Relaxed structures: amorphous Si58La16Ti15B11 oxide

A learned potential made each cell by melting and quenching, and DFT then relaxed it at 0 K.

A cell of the glass, with its volume free (B4La6O65Si20Ti5), relaxed in r2SCAN+rVV10:
100
Lattice="11.2537 0 0 0 11.2537 0 0 0 11.2537" pbc="T T T"
Si 8.683 5.49 0.212
O 4.089 1.792 0.297
O 7.399 0.08 0.39
Ti 5.152 3.222 0.373
O 11.097 7.965 0.434
Ti 2.29 1.12 0.66
O 10.21 5.587 0.654
La 5.189 10.604 0.695
O 2.096 6.306 0.86
O 6.358 8.259 1.031
Si 3.13 7.48 1.107
O 10.789 3 1.232
O 7.916 4.655 1.416
Ti 0.296 6.585 1.438
O 2.21 8.728 1.647
O 2.08 2.61 1.845
O 1.269 11.153 1.878
O 5.254 3.567 2.153
O 4.281 7.335 2.237
Si 0.713 3.345 2.3
La 7.492 1.973 2.43
Si 5.849 7.613 2.465
O 5.803 0.537 2.647
Si 2.192 10.036 2.614
O 0.886 4.884 2.691
O 3.696 10.615 2.691
O 6.555 6.271 2.926
O 9.441 1.18 3.048
Si 7.732 5.173 2.987
O 11.192 7.389 3.109
O 9.094 5.9 3.42
B 4.768 3.58 3.48
O 8.781 8.532 3.549
O 6.143 8.784 3.54
O 0.301 2.71 3.775
O 7.401 3.925 3.93
Si 9.799 7.289 3.869
Ti 4.517 0.618 4.005
O 4.106 4.611 4.004
O 1.634 9.623 4.082
Si 10.446 1.571 4.188
O 5.02 2.433 4.247
Si 7.494 8.962 4.455
O 0.035 0.339 4.763
O 2.746 0.614 4.826
La 2.05 4.49 4.915
O 7.695 10.496 4.947
Si 1.471 10.927 5.052
O 5.433 11.076 5.311
O 9.62 2.267 5.455
O 9.922 7.217 5.506
B 6.767 11.23 5.645
O 7.403 7.956 5.716
O 2.905 2.98 6.398
La 6.773 3.678 6.404
Si 8.531 7.065 6.517
O 7.114 0.938 6.569
O 8.027 5.55 6.581
O 1.223 10.363 6.576
O 0.153 3.797 6.662
O 1.099 5.961 6.667
Si 10.304 2.586 6.874
B 0.259 5.076 7.217
O 10.996 1.282 7.461
La 0.087 8.085 7.557
O 6.536 10.079 7.647
O 5.078 1.528 7.834
O 9.146 7.775 7.819
Si 0.788 0.103 7.852
Ti 3.334 2.157 7.865
O 9.194 3.256 7.882
O 5.348 4.554 7.878
Si 6.313 0.47 8.094
O 2.143 0.812 8.342
O 10.689 5.426 8.286
O 4.474 8.511 8.519
O 0.015 10.288 8.769
Si 5.773 9.381 8.905
Si 9.808 4.259 9.05
O 3.477 6.14 8.985
O 7.48 1.115 9.053
O 3.255 3.486 9.121
Si 4.304 4.745 9.084
O 1.857 8.232 9.209
Si 3.358 7.69 9.391
O 5.428 10.856 9.542
O 10.93 3.418 9.852
O 8.618 4.722 10.019
O 6.675 8.511 9.96
Si 7.742 1.259 10.628
O 4.997 4.701 10.582
O 0.727 1.256 10.881
O 9.308 1.636 10.854
La 0.76 9.798 10.916
Si 10.755 2.313 11.026
O 3.841 7.95 10.965
B 7.002 7.861 11.112
O 6.825 2.511 11.243
O 7.938 6.897 11.2
O 2.892 10.839 11.177

A cell of the glass, with its volume free (B4La6O67Si21Ti5), relaxed in r2SCAN+rVV10:
103
Lattice="11.0563 0 0 0 11.0563 0 0 0 11.0563" pbc="T T T"
Si 1.043 0.236 0.069
O 9.043 5.557 0.066
O 4.2 2.279 0.645
La 5.553 4.624 0.616
Si 2.596 2.522 0.721
O 10.283 3.286 0.704
O 1.108 9.87 0.766
O 10.331 7.971 0.865
O 5.656 6.971 1.008
O 6.114 10.817 1.041
O 1.785 1.21 1.126
Si 5.435 1.278 1.173
Si 9.4 4.561 1.233
O 7.772 9.006 1.201
Ti 1.342 8.238 1.406
O 1.607 6.004 1.461
O 7.972 3.914 1.741
O 2.325 3.62 1.835
O 3.147 8.115 1.873
Si 9.252 8.563 1.862
O 8.74 1.326 2.114
O 6.29 2.321 2.124
Si 6.695 9.833 2.155
O 9.79 9.991 2.411
O 3.991 5.486 2.479
Ti 4.631 7.321 2.451
Si 7.798 2.564 2.646
Si 2.401 5.047 2.594
O 4.521 0.744 2.653
O 9.912 5.202 2.657
O 5.548 9.002 2.845
O 8.741 7.557 2.996
Si 8.977 0.09 3.147
O 0.768 8.487 3.143
O 7.443 10.539 3.421
Si 9.054 6.135 3.708
O 1.747 5.097 4.022
Si 4.198 1.436 4.051
O 7.605 5.493 4.149
O 2.663 1.981 4.166
O 8.164 2.63 4.216
O 5.206 7.153 4.386
O 5.339 2.526 4.494
O 1.198 10.873 4.466
O 9.566 0.409 4.571
Si 0.922 9.259 4.552
O 9.916 6.419 5.022
Si 1.455 1.302 5.064
O 0.17 2.292 5.223
O 2.295 8.631 5.199
Ti 6.426 6.271 5.332
La 5.758 9.406 5.296
O 4.298 0.446 5.441
O 10.688 9.007 5.482
Ti 9.343 1.937 5.568
O 5.049 4.843 5.655
O 7.588 7.799 5.685
Si 5.549 3.343 5.876
La 0.492 4.996 5.917
B 2.757 7.723 6.086
O 9.36 3.692 6.428
Ti 9.428 8.042 6.375
O 2.113 1.243 6.573
O 6.995 3.392 6.631
O 2.243 6.587 6.573
O 4.028 8.084 6.674
Si 3.707 1.205 6.837
O 4.455 2.667 6.922
O 6.641 10.409 7.041
O 8.764 1.003 7.052
B 8.197 3.983 7.063
O 6.219 6.267 7.266
O 10.279 6.93 7.456
O 8.974 9.407 7.71
Si 8.043 10.755 7.757
O 1.802 4.13 7.889
La 3.97 5.381 7.96
B 3.783 8.363 8.045
O 8.243 4.868 8.112
O 4.013 0.495 8.218
O 2.816 9.288 8.286
Si 7.041 5.873 8.607
O 4.469 7.654 8.946
O 10.815 2.91 9.207
Si 3.21 10.557 9.245
O 7.566 0.082 9.343
Si 1.151 3.731 9.294
O 7.624 7.182 9.346
O 5.954 5.025 9.474
O 1.827 0.187 9.709
La 10.067 7.039 9.746
B 7.406 1.284 10.069
O 8.47 2.164 10.098
O 0.796 5.154 10.078
O 2.172 2.942 10.272
La 6.034 8.788 10.299
O 4.226 10.141 10.384
Si 10.02 2.277 10.489
O 3.405 5.415 10.485
O 1.522 7.523 10.574
O 6.277 1.664 10.72
O 10.611 0.804 10.832
Si 1.974 6.008 10.883

A cell of the glass, with its volume free (B3La5O64Si20Ti6), relaxed in r2SCAN+rVV10:
98
Lattice="11.2387 0 0 0 11.2387 0 0 0 11.2387" pbc="T T T"
O 9.199 0.719 0.104
Si 7.127 4.827 0.299
Si 0.577 9.719 0.318
La 6.639 8.298 0.363
La 4.193 2.775 0.505
O 2.074 4.136 0.469
Si 2.594 7.637 0.552
O 1.987 9.112 0.833
O 9.058 7.276 0.854
O 8.309 4.038 1.134
O 4.076 7.537 1.224
O 5.168 0.865 1.263
Ti 10.007 3.481 1.25
O 10.911 5.076 1.284
O 6.49 5.899 1.422
O 1.691 6.615 1.422
Si 9.928 0.415 1.497
Si 1.295 5.058 1.498
O 10.918 10.361 1.522
O 10.588 1.8 2.071
O 5.099 9.56 2.156
Si 5.143 11.162 2.522
O 7.793 8.937 2.596
O 8.882 0.168 2.733
Si 4.376 8.216 2.673
O 4.753 4.588 2.919
O 1.444 4.43 3.012
Si 5.963 5.696 2.988
O 3.797 2.503 3.16
La 9.036 6.568 3.214
O 10.006 3.886 3.418
O 5.385 7.169 3.36
Si 7.822 10.312 3.39
O 3.846 0.163 3.495
O 6.473 11.214 3.469
O 3.079 8.504 3.555
B 4.049 3.738 3.744
O 7.238 5.349 3.846
B 3.407 1.366 3.927
Si 0.217 4.215 4.066
La 9.707 1.731 4.614
O 0.043 5.642 4.841
O 8.421 10.353 4.927
O 2.685 1.534 5.039
O 3.658 4.01 5.009
O 0.56 2.978 5.062
O 8.952 7.743 5.083
Si 3.024 8.167 5.143
O 2.443 6.659 5.262
O 4.535 8.335 5.672
Si 9.13 9.139 5.8
O 10.72 9.568 5.784
O 2.016 9.159 5.911
Ti 2.401 3.106 5.99
Si 1.143 6.052 6.012
O 8.717 2.802 6.217
Si 0.634 8.852 6.693
O 1.537 4.708 6.818
O 0.435 7.234 6.853
Si 5.008 8.168 7.215
O 6.391 7.325 7.344
O 8.63 9.274 7.322
O 3.104 2.536 7.54
Si 8.546 3.571 7.617
O 7.262 4.576 7.762
O 5.153 9.657 7.798
O 9.906 4.488 7.93
O 3.799 7.308 7.892
O 2.344 0.158 8.177
O 0.551 9.45 8.161
O 8.942 6.658 8.454
B 9.894 5.675 8.639
Ti 7.066 6.17 8.586
Si 3.331 1.34 8.665
O 0.068 1.721 8.697
O 8.466 2.49 8.843
Si 8.534 9.999 8.761
O 7.219 10.936 8.807
Ti 0.67 11.138 8.831
O 4.832 0.773 8.9
O 9.8 11.017 8.94
Si 5.639 10.587 9.038
O 3.346 4.972 9.231
Si 3.885 6.464 9.295
La 1.316 3.938 9.361
Ti 9.739 1.619 9.744
O 10.773 5.905 9.66
O 5.472 6.608 9.74
O 8.417 8.831 9.926
O 2.818 2.071 10.006
O 2.827 7.29 10.259
O 7.779 5.804 10.412
O 5.506 9.785 10.415
Ti 9.668 7.391 10.472
O 0.895 10.993 10.606
O 10.494 3.02 10.805
O 11.057 8.529 10.778
O 6.019 3.82 11.052

A cell of the glass, with its volume free (B4La6O65Si20Ti5), relaxed in r2SCAN+rVV10:
100
Lattice="11.1524 0 0 0 11.1524 0 0 0 11.1524" pbc="T T T"
Si 3.235 3.176 0.303
Ti 6.781 1.347 0.39
O 10.672 9.291 0.375
O 7.934 0.091 0.457
O 2.636 4.684 0.534
Ti 0.729 8.038 0.618
La 0.633 0.256 0.75
O 6.399 8.357 0.714
O 10.217 2.161 0.807
O 8.574 4.886 0.84
La 4.114 9.087 0.866
O 2.958 0.029 1.005
La 11.012 4.427 1.1
O 2.619 7.211 1.146
O 5.35 0.743 1.465
O 7.414 2.576 1.691
Si 2.974 5.77 1.705
O 3.261 2.494 1.768
B 7.017 7.954 1.841
O 10.789 6.962 1.904
O 8.401 8.217 1.901
Si 3.843 0.976 1.995
Si 7.962 4.008 2.078
O 1.372 9.232 2.105
O 4.484 5.659 2.218
O 0.859 1.267 2.7
O 1.883 5.318 2.846
Si 9.648 7.711 2.819
O 6.422 7.297 2.893
O 6.831 4.746 2.957
O 4.65 9.43 3.001
O 9.34 4.083 3.079
Si 5.742 5.88 3.229
O 3.714 0.623 3.599
O 10.375 8.954 3.575
Si 0.859 9.126 3.649
O 9.072 6.632 3.873
Si 0.808 0.88 4.233
Si 4.579 10.479 4.188
Si 9.478 5.147 4.34
O 1.443 7.782 4.384
Ti 1.453 5.986 4.496
O 1.25 10.462 4.477
O 5.941 0.067 4.72
O 5.197 5.719 4.744
O 10.443 0.961 4.78
O 11.037 5.156 4.79
O 1.63 1.958 5.175
O 7.121 2.465 5.357
O 8.53 4.703 5.534
O 3.972 9.737 5.52
O 2.709 5.364 5.609
Si 6.859 0.891 5.72
O 4.357 3.351 5.826
O 8.275 0.123 5.85
Si 4.279 5.009 5.865
Si 9.653 0.896 6.16
Ti 2.97 2.229 6.307
Si 8.08 3.382 6.327
O 9.35 2.422 6.682
O 3.443 0.642 6.903
O 6.282 7.458 7.079
Si 3.768 10.198 7.051
O 8.732 7.575 7.151
O 6.267 1.028 7.255
O 10.466 0.242 7.406
O 4.636 5.41 7.385
O 7.411 3.897 7.687
B 7.483 7.569 7.69
O 2.596 9.392 7.816
O 2.92 2.99 8.04
O 5.033 10.077 8.045
B 9.756 7.503 8.102
O 10.313 6.17 8.239
O 0.665 1.947 8.286
B 10.795 1.05 8.445
O 1.649 7.088 8.451
Si 6.246 11.073 8.513
La 5.378 3.116 8.614
Ti 5.424 6.662 8.589
O 7.57 10.25 8.697
O 1.195 4.602 8.88
Si 1.595 3.067 8.985
Si 2.56 8.295 9.019
O 10.093 8.42 8.971
Si 0.574 6.074 9.085
O 7.35 7.337 9.096
O 4.064 7.715 9.367
La 8.28 5.055 9.625
O 5.922 5.265 9.608
O 10.153 0.978 9.669
O 5.825 0.859 9.77
O 10.217 3.708 10.006
O 7.939 2.517 10.246
O 1.954 8.901 10.408
Si 9.53 2.304 10.498
O 1.948 2.579 10.53
La 8.452 9.241 10.496
O 4.622 3.085 10.737
O 0.326 6.363 10.673

A cell of the glass, with its volume free (B4La6O65Si20Ti5), relaxed in r2SCAN+rVV10:
100
Lattice="11.2673 0 0 0 11.2673 0 0 0 11.2673" pbc="T T T"
La 9.203 7.366 0.051
O 5.651 2.512 0.289
O 1.841 7.242 0.438
O 2.453 9.73 0.393
Si 6.128 10.152 0.44
O 10.811 5.88 0.536
O 8.126 2.217 1.037
Si 9.663 1.588 1.086
O 7.424 9.374 1.083
O 9.392 11.262 1.193
Si 0.753 6.438 1.367
O 4.885 10.538 1.406
Si 3.019 4.739 1.514
Si 3.244 10.387 1.633
O 2.698 0.632 1.736
O 8.142 6.194 1.65
O 4.265 5.725 1.797
O 3.214 3.212 1.95
Si 8.494 10.227 2.051
O 1.659 5.323 2.16
O 10.495 2.135 2.336
O 0.256 7.39 2.607
O 9.485 9.127 2.664
B 7.768 5.725 2.802
O 6.533 4.966 2.918
Si 5.256 5.984 3.028
O 3.154 9.504 3.002
O 5.732 7.537 3.064
O 7.503 10.977 3.11
La 6.502 2.21 3.227
Ti 11.015 8.734 3.697
La 2.371 1.93 3.802
Si 10.096 2.727 3.826
O 0.343 10.502 3.94
O 8.512 2.57 4.023
O 10.684 4.185 3.958
O 8.329 5.992 4.034
B 6.146 8.428 3.988
O 3.964 0.391 4.316
O 4.735 3.101 4.403
O 4.486 5.797 4.437
Si 3.87 10.083 4.359
O 7.449 8.442 4.482
O 5.41 9.462 4.487
O 2.407 4.158 4.694
O 11.108 1.729 4.752
O 1.296 8.104 4.822
Si 3.969 4.374 5.034
La 0.637 5.677 4.985
Si 8.482 7.223 5.041
O 9.991 7.829 4.993
O 9.351 11.094 5.018
Si 10.937 0.136 5.137
Ti 7.67 10.569 5.053
O 6.647 0.801 5.453
B 2.233 8.393 5.726
O 3.032 9.533 5.657
O 8.099 6.747 6.517
O 0.347 11.059 6.534
B 6.785 1.519 6.641
O 4.164 4.423 6.637
O 7.909 9.748 6.651
O 2.869 1.735 6.839
O 2.422 7.509 6.779
O 0.154 4.941 7.045
O 8.057 1.68 7.105
O 5.731 2.037 7.299
Ti 4.102 2.813 7.457
La 1.989 11.16 8.017
Ti 8.702 6.834 8.286
O 4.088 9.116 8.262
Si 7.876 9.94 8.253
O 6.352 10.496 8.432
O 10.207 2.014 8.487
Ti 3.019 7.637 8.51
Si 8.704 1.451 8.562
Si 0.244 5.284 8.592
O 8.828 11.12 8.823
O 1.812 5.78 8.942
O 10.471 6.502 8.902
O 8.332 8.573 8.978
O 3.603 3.597 9.101
Si 4.973 10.137 9.176
O 4.098 6.359 9.337
O 1.788 8.659 9.422
O 4.059 0.182 9.47
O 7.899 5.998 9.482
O 1.37 1.578 9.608
O 0.161 3.997 9.594
Si 3.145 5.076 9.623
O 7.767 2.156 9.695
Si 11.238 2.399 9.68
O 5.458 9.309 10.507
O 10.493 1.966 11.049
Si 1.369 8.661 11.034
O 6.792 0.239 11.145
Si 7.029 1.852 11.103
La 3.401 1.958 11.116
O 2.866 4.631 11.159
O 11.086 8.881 11.237

A cell of the glass, with its volume free (B4La4O64Si20Ti6), relaxed in r2SCAN+rVV10:
98
Lattice="10.9755 0 0 0 10.9755 0 0 0 10.9755" pbc="T T T"
O 10.151 7.433 0.135
O 5.876 8.825 0.155
O 2.333 7.694 0.296
O 3.447 10.134 0.776
Ti 4.463 0.733 0.997
Si 7.679 5.99 1.027
O 0.797 2.877 1.072
O 6.341 5.062 1.082
Si 7.853 1.354 1.275
Si 4.759 5.439 1.335
O 6.327 0.974 1.399
Si 5.885 8.15 1.614
O 7.345 7.413 1.732
O 8.964 0.353 1.899
O 8.219 2.821 1.877
O 8.921 5.321 1.874
O 4.774 6.989 1.854
La 0.354 7.025 2.032
O 4.114 4.39 2.353
O 3.866 1.157 2.544
Si 0.72 2.727 2.669
O 5.638 9.301 2.709
Si 8.938 3.937 2.757
O 0.398 1.155 3.003
O 1.826 5.599 2.961
Si 9.905 0.368 3.221
O 10.467 3.668 3.153
O 1.508 8.743 3.179
O 10.349 9.766 3.358
O 2.073 3.075 3.503
Si 2.915 4.544 3.462
B 0.638 9.443 3.857
O 8.127 4.183 4.149
Si 5.66 9.449 4.313
La 2.914 0.62 4.442
O 9.18 1.054 4.446
O 8.813 7.264 4.407
B 6.767 3.759 4.47
O 6.438 2.515 4.645
O 6.128 4.953 4.75
O 7.273 9.508 4.687
O 3.666 4.799 4.849
O 5.119 10.813 4.907
O 4.937 8.168 4.956
O 0.918 9.956 5.166
Si 8.422 8.526 5.279
B 4.874 4.967 5.589
Ti 8.076 5.72 5.636
La 7.426 0.808 5.854
O 9.827 5.305 5.943
B 4.353 7.41 5.918
O 9.386 9.646 6.009
O 3.398 1.884 6.123
O 4.931 6.243 6.308
Si 10.968 9.411 6.416
O 0.061 7.819 6.517
O 7.718 7.723 6.556
O 3.182 7.769 6.555
O 5.042 3.992 6.657
O 1.61 5.531 6.748
Si 4.481 2.536 7.061
O 7.5 5.184 7.146
Ti 10.891 6.1 7.129
O 5.807 1.621 7.419
Si 2.54 6.614 7.533
O 0.434 10.232 7.7
O 6.89 9.91 8.027
Si 7.418 8.371 8.055
O 8.465 1.773 8.255
O 3.886 2.865 8.539
O 3.522 5.873 8.586
O 1.533 7.14 8.728
O 6.116 7.663 8.709
O 2.203 0.831 8.848
La 5.769 5.199 8.768
O 10.059 5.952 8.752
O 8.75 8.187 8.945
Ti 6.653 1.571 9.139
Si 0.884 10.902 9.097
O 3.674 9.037 9.389
Si 2.828 2.177 9.521
Ti 5.444 9.438 9.495
O 10.627 0.827 9.606
Si 9.406 1.867 9.58
O 1.612 3.252 9.571
O 6.34 3.113 9.741
Si 9.355 6.942 9.832
O 5.508 0.259 9.9
O 10.022 3.295 10.114
Ti 2.379 6.206 10.178
O 1.244 9.818 10.23
O 8.024 6.095 10.415
O 8.229 1.364 10.636
Si 0.538 3.695 10.675
Si 2.679 9.209 10.694
O 0.929 5.263 10.947
O 3.98 5.414 10.895
O 3.498 1.925 10.95
